Sr2SnPbBr8 (C2/m)

Sr2SnPbBr8 was derived from SrGeBr4 (P2/m; itself a constructed crystal) by replacing Ge by Sn, then replacing 50% of the Sn by Pb in an ordered pattern.

Structure relaxed by r2SCAN+rVV10 in our DFT code. Also run on that structure: the hybrid HSE06 (our DFT code). Relaxed separately: rVV10 (our DFT code).

Computing times, on virtual CPUs of a shared AMD EPYC server
Method | k-points | One run
r2SCAN+rVV10 (our DFT code) | 4×4×4 | 59 s on 2 CPUs
r2SCAN+rVV10 (VASP) | 4×4×4 | not given
rVV10 (our DFT code) | 4×4×4 | 67 s on 1 CPU
r2SCAN (VASP) | 4×4×4 | not given
MS1 (VASP) | 4×4×4 | not given
M06-HF (VASP) | 2×2×2 | not given
HSE06 (our DFT code) | 2×2×2 | 62 s on 1 CPU
One run is the wall time to compute the 12-atom cell from scratch, at fixed geometry with those k-points, plus any analysis of its bands, orbitals and charges, which differs between methods.

Spin-orbit coupling is left out of the properties listed below, though the crystal holds Pb. The formation energy's elemental references include the Br2 molecule.

The crystal is monoclinic (C2/m). Its primitive cell in POSCAR format:
Sr2SnPbBr8
1.0
-6.1974 4.4486 0.0038
6.1974 4.4486 -0.0038
0.0226 -4.4486 -7.7303
Pb Sn Br Sr
1 1 8 2
Direct
0 0 0.5
0.5 0.5 0.5
0.6993 0.9582 0.6643
0.2061 0.4649 0.6643
0.3007 0.0418 0.3357
0.7939 0.5351 0.3357
0.7035 0.9635 0.167
0.2067 0.4648 0.1715
0.7933 0.5352 0.8285
0.2965 0.0365 0.833
0 0 0
0.5 0.5 0

Property | r2SCAN+rVV10 | HSE06 | rVV10
Band gap (eV) | 2.96 | 3.47 | 2.58
Formation energy (eV/atom) | −1.841 | n/a | −1.758
Volume per atom (Å³) | 35.52 | n/a | 35.62
Bulk modulus (GPa) | n/a | n/a | 18

In r2SCAN+rVV10 the gap is indirect; the valence edge is mainly Br p and Sn s; the conduction edge is mainly Sn p and Pb p. M06-HF typically makes a semiconductor's gap 4.5 eV too wide. The hybrid M06-HF in the program VASP disagrees on the band gap, giving 8.04 eV. Local-orbital LDA in the program SIESTA disagrees on the volume per atom, giving 31.64 Å³.

At 0 K, r2SCAN+rVV10 finds a vibration that is very soft or unstable, though rVV10 finds no imaginary vibration at the zone centre.